Relaxed structures: Fm-3m Fe3Si(110) on F-43m GaAs(110)

1 cell of Fe3Si(110) on 1 of GaAs(110), with [1-10] along [1-10]; the film is strained by +0.7% and +0.7% in the plane and −0.8% along its normal. The learned potential PET-MAD placed the film on the substrate, for up to three pairs of terminations. DFT then relaxed up to 6 Å on each side of the interface, with the rest of the substrate held and the rest of the film rigid, and the same atoms of each slab alone.

The interface (12 As, 18 Fe, 12 Ga and 6 Si atoms), relaxed in r2SCAN+rVV10:
48
Lattice="3.9949 0 0 0 5.6497 0 0 0 48" pbc="T T F"
As 3.987 1.229 6.94
Ga 1.99 2.421 7.609
Ga 3.994 0.015 9.093
As 1.995 4.246 9.193
As 3.994 1.387 11.159
Ga 1.997 2.811 11.191
Ga 0 0 13.173
As 1.998 4.237 13.173
As 0 1.412 15.17
Ga 1.998 2.825 15.17
Ga 0 0 17.168
As 1.998 4.237 17.168
As 0 1.412 19.165
Ga 1.998 2.825 19.165
Ga 0 0 21.163
As 1.998 4.237 21.163
As 0 1.412 23.16
Ga 1.998 2.825 23.16
As 1.997 4.241 25.155
Ga 3.994 5.646 25.157
Ga 1.996 2.812 27.131
As 3.993 1.406 27.158
Ga 3.977 0.17 29.239
As 1.984 4.058 29.244
Fe 2.007 2.617 31.123
Fe 2.009 5.644 31.105
Fe 0.01 4.084 31.182
Si 0.011 1.351 31.406
Fe 2.012 1.304 33.203
Fe 0.016 2.778 33.218
Si 2.013 4.146 33.167
Fe 0.016 5.508 33.189
Si 0.029 1.31 35.145
Fe 2.026 2.727 35.168
Fe 0.029 4.147 35.19
Fe 2.027 5.557 35.17
Fe 2.039 1.317 37.145
Fe 0.041 2.73 37.145
Si 2.039 4.142 37.145
Fe 0.041 5.554 37.145
Si 0.041 1.317 39.111
Fe 2.039 2.73 39.111
Fe 0.041 4.142 39.111
Fe 2.039 5.554 39.111
Fe 2.039 1.317 41.078
Fe 0.041 2.73 41.078
Si 2.039 4.142 41.078
Fe 0.041 5.554 41.078

The strained slab of Fm-3m Fe3Si(110) alone (18 Fe and 6 Si atoms), relaxed in r2SCAN+rVV10:
24
Lattice="3.9949 0 0 0 5.6497 0 0 0 23.04" pbc="T T F"
Fe 2.324 2.77 6.482
Fe 2.324 5.646 6.481
Si 0.326 1.383 6.569
Fe 0.327 4.208 6.634
Fe 2.326 1.383 8.545
Fe 0.328 2.798 8.538
Si 2.326 4.208 8.543
Fe 0.328 5.618 8.538
Si 0.331 1.383 10.506
Fe 2.328 2.802 10.523
Fe 0.331 4.207 10.527
Fe 2.328 5.613 10.523
Fe 2.331 1.383 12.503
Fe 0.334 2.795 12.503
Si 2.331 4.207 12.503
Fe 0.334 5.62 12.503
Si 0.334 1.383 14.47
Fe 2.331 2.795 14.47
Fe 0.334 4.207 14.47
Fe 2.331 5.62 14.47
Fe 2.331 1.383 16.437
Fe 0.334 2.795 16.437
Si 2.331 4.207 16.437
Fe 0.334 5.62 16.437
